Relaxed surfaces of CaTe2O5 (Pbcn)

Miller indices refer to the conventional cell with roughly a = 7.6 Å, b = 11.2 Å, c = 6.5 Å. A slab's termination, or an adsorbate's site, needn't be the most stable one. Unless it was free, the lattice is the bulk crystal's, which may come from another functional.

A (111) slab (12 Ca, 60 O and 24 Te atoms), relaxed in r2SCAN:
96
Lattice="9.912 0 0 4.3223 12.4834 0 0 0 30.5117" pbc="T T F"
O 9.702 3.074 8.692
Te 1.465 3.806 8.788
O 8.072 0.544 9.352
O 13.546 10.506 9.401
O 6.768 9.062 9.542
Te 14.064 12.281 9.456
Ca 7.734 2.72 9.821
Te 11.149 9.756 9.945
O 2.32 2.602 10.012
O 6.14 4.321 10.021
O 11.082 5.22 9.955
Ca 4.66 8.579 10.131
O 9.498 8.72 10.27
O 8.353 11.333 10.298
O 12.241 8.36 10.489
Te 8.894 5.75 10.938
O 4.525 6.45 10.934
Te 7.869 9.651 10.883
O 4.49 12.435 11.368
O 8.753 3.955 11.461
O 11.053 10.784 11.49
Ca 5.279 0.213 11.595
Te 5.625 5.114 11.604
Ca 2.32 6.396 11.68
O 7.194 6.29 11.843
O 6.973 1.77 11.878
Te 2.057 2.693 12.026
O 5.151 9.699 12.023
O 3.432 1.484 12.333
O 2.988 4.256 12.275
O 9.983 6.332 12.297
Te 4.153 11.029 12.797
Te 8.135 2.287 13.232
O 9.215 11.749 13.65
O 12.347 7.205 13.866
O 5.439 11.719 13.947
O 7.034 3.456 14.148
O 9.315 8.985 14.103
Te 10.441 10.451 14.16
Ca 3.046 0.449 14.381
O 7.755 0.69 14.402
O 5.174 7.037 14.421
Te 6.846 8.09 14.444
O 1.679 2.387 14.506
Ca 10.137 6.818 14.505
O 3.73 9.53 14.826
O 7.888 6.739 15.16
Te 4.596 3.688 15.25
Te 3.528 7.731 15.261
O 10.149 4.68 15.352
O 4.394 1.89 15.686
Ca 7.899 4.601 16.006
O 6.445 9.032 16.006
Te 1.279 3.329 16.067
O 2.951 4.382 16.09
O 10.281 10.729 16.11
Ca 5.078 10.97 16.131
Te 7.595 0.968 16.352
O 8.721 2.435 16.409
O 11.003 7.963 16.363
O 5.69 4.215 16.645
O 7.008 12.183 16.565
O 13.144 12.153 16.862
Te 9.902 9.132 17.28
Te 3.971 0.39 17.715
O 8.054 5.087 18.215
O 5.137 7.164 18.236
O 4.692 9.935 18.179
O 2.973 1.72 18.489
Te 6.067 8.726 18.485
O 11.063 9.649 18.633
O 10.842 5.13 18.668
Ca 5.804 5.023 18.832
Te 2.5 6.305 18.908
Ca 12.757 11.207 18.917
O 6.983 0.635 19.021
O 9.284 7.464 19.05
O 7.957 11.468 19.143
Te 10.167 1.769 19.629
O 3.6 4.969 19.577
Te 9.143 5.669 19.574
O 5.795 3.059 20.022
O 9.683 0.086 20.213
O 8.539 2.699 20.242
Ca 3.464 2.84 20.38
O 11.896 7.098 20.491
O 5.804 8.817 20.499
Te 6.887 1.663 20.566
O 6.955 6.199 20.556
Ca 10.303 8.699 20.691
O 1.356 2.357 20.97
O 4.49 0.913 21.111
Te 8.295 11.621 21.055
O 9.965 10.875 21.16
Te 6.659 7.613 21.723
O 8.335 8.345 21.82

A (021) slab (12 Ca, 60 O and 24 Te atoms), relaxed in r2SCAN:
96
Lattice="7.4434 0 0 0 17.4083 0 0 0 29.289" pbc="T T F"
O 1.08 6.95 7.639
O 2.642 15.655 7.639
Te 7.165 8.318 7.779
Te 4 17.022 7.779
O 2.684 4.791 8.681
O 1.038 13.495 8.681
O 3.206 0.918 8.837
O 0.515 9.622 8.837
Te 1.08 5.569 9.114
O 6.24 7.488 9.133
Te 2.642 14.273 9.114
O 4.925 16.193 9.133
Ca 3.619 3.054 9.786
Ca 0.102 11.758 9.786
O 1.531 6.742 10.436
O 2.191 15.447 10.436
O 5.152 4.486 10.754
O 6.013 13.19 10.754
Ca 0.02 8.403 11.01
Ca 3.702 17.107 11.01
O 5.007 1.637 11.077
O 6.158 10.341 11.077
Te 4.626 6.219 11.195
Te 6.539 14.923 11.195
O 2.246 3.479 11.505
O 1.476 12.183 11.505
Te 6.523 2.438 11.796
Te 4.642 11.142 11.796
O 0.046 0.734 12.101
O 6.148 6.809 12.08
O 3.676 9.438 12.101
O 5.017 15.513 12.08
O 3.636 5.726 12.8
O 0.085 14.43 12.8
O 1.159 8.481 12.977
O 2.562 17.185 12.977
Te 2.767 3.962 13.208
Te 0.955 12.666 13.208
O 5.984 2.677 13.545
O 5.181 11.381 13.545
Te 0.968 0.278 13.773
O 1.214 4.773 13.806
Te 2.753 8.983 13.773
O 2.507 13.477 13.806
Ca 0.032 6.719 14.005
Ca 3.689 15.424 14.005
O 1.469 1.991 14.263
O 2.252 10.695 14.263
O 5.974 8.215 15.026
O 5.191 16.919 15.026
Ca 7.411 3.486 15.284
Ca 3.754 12.191 15.284
Te 4.69 1.223 15.516
O 6.229 5.433 15.483
Te 6.475 9.927 15.516
O 4.936 14.137 15.483
O 1.459 7.529 15.744
O 2.263 16.233 15.744
Te 4.677 6.244 16.081
Te 6.488 14.948 16.081
O 6.284 1.725 16.312
O 4.881 10.429 16.312
O 3.807 4.48 16.489
O 7.358 13.184 16.489
O 3.767 0.768 17.188
O 1.295 3.397 17.209
O 7.398 9.472 17.188
O 2.427 12.101 17.209
Te 0.92 7.768 17.493
Te 2.802 16.472 17.493
O 5.198 6.727 17.784
O 5.967 15.431 17.784
Te 2.818 3.987 18.094
Te 0.904 12.691 18.094
O 2.436 8.569 18.212
O 1.286 17.273 18.212
Ca 7.424 1.803 18.279
Ca 3.741 10.507 18.279
O 2.292 5.72 18.535
O 1.43 14.424 18.535
O 5.913 3.463 18.853
O 5.252 12.167 18.853
Ca 3.824 7.152 19.503
Ca 7.341 15.856 19.503
O 1.204 2.717 20.156
Te 6.364 4.637 20.175
O 2.518 11.422 20.156
Te 4.802 13.341 20.175
O 6.928 0.584 20.452
O 4.237 9.288 20.452
O 4.759 5.415 20.608
O 6.406 14.119 20.608
Te 0.278 1.888 21.51
Te 3.444 10.592 21.51
O 6.363 3.255 21.65
O 4.802 11.96 21.65
